Relaxed crystal structures

Bi2S11 (P-1), relaxed in r2SCAN:
{"group": "P-1", "cell": {"a": 4.113, "b": 7.609, "c": 23.11, "alpha": 86.72, "beta": 85.21, "gamma": 83.45}, "sites": [["Bi", "2i", 0.1609, 0.4078, 0.0764], ["Bi", "2i", 0.6929, 0.9336, 0.0786], ["S", "2i", 0.5962, 0.5459, 0.1315], ["S", "2i", 0.7027, 0.2001, -0.0015], ["S", "2i", 0.1678, 0.1086, 0.1361], ["S", "2i", 1.0318, 0.5834, 0.2644], ["S", "2i", 0.7297, 0.8099, 0.2447], ["S", "2i", 0.8551, 0.0156, 0.289], ["S", "2i", 0.5677, 0.0288, 0.3664], ["S", "2i", 0.8214, 0.9048, 0.4329], ["S", "2i", 0.6607, 0.6602, 0.4508], ["S", "2i", 0.9694, 0.4715, 0.4072], ["S", "2i", 0.7937, 0.437, 0.3283]]}

BiS9 (P321), no spin, relaxed in r2SCAN:
{"group": "P321", "cell": {"a": 7.86, "c": 10.918}, "sites": [["Bi", "2d", "1/3", "2/3", 0.0277], ["S", "6g", 0.3308, 0.9588, 0.1459], ["S", "6g", 0.492, 0.0154, 0.3057], ["S", "6g", 0.3534, 0.102, 0.4308]]}

Bi2S11 (Pmn21), no spin, relaxed in r2SCAN:
{"group": "Pmn2_1", "cell": {"a": 12.577, "b": 17.325, "c": 4.292}, "sites": [["Bi", "4b", 0.1571, 0.9367, 0], ["S", "4b", 0.306, 0.9194, 0.5732], ["S", "2a", 0, -0.0437, 0.5963], ["S", "2a", 0, 0.756, 0.1689], ["S", "4b", 0.1333, 0.7184, -0.0646], ["S", "4b", 0.1914, 0.6219, 0.155], ["S", "4b", 0.1328, 0.5254, -0.0649], ["S", "2a", 0, 0.4864, 0.1653]]}

Bi2S11 (Pmn21), relaxed in r2SCAN:
{"group": "Pmn2_1", "cell": {"a": 11.921, "b": 16.158, "c": 4.247}, "sites": [["Bi", "4b", 0.1695, 0.9175, 0], ["S", "4b", 0.3283, 0.9248, 0.564], ["S", "2a", 0, 0.9124, 0.5888], ["S", "2a", 0, 0.2156, 0.4341], ["S", "4b", 0.1396, 0.2623, 0.6584], ["S", "4b", 0.1991, 0.3645, 0.4202], ["S", "4b", 0.139, 0.4692, 0.6375], ["S", "2a", 0, 0.5112, 0.4019]]}
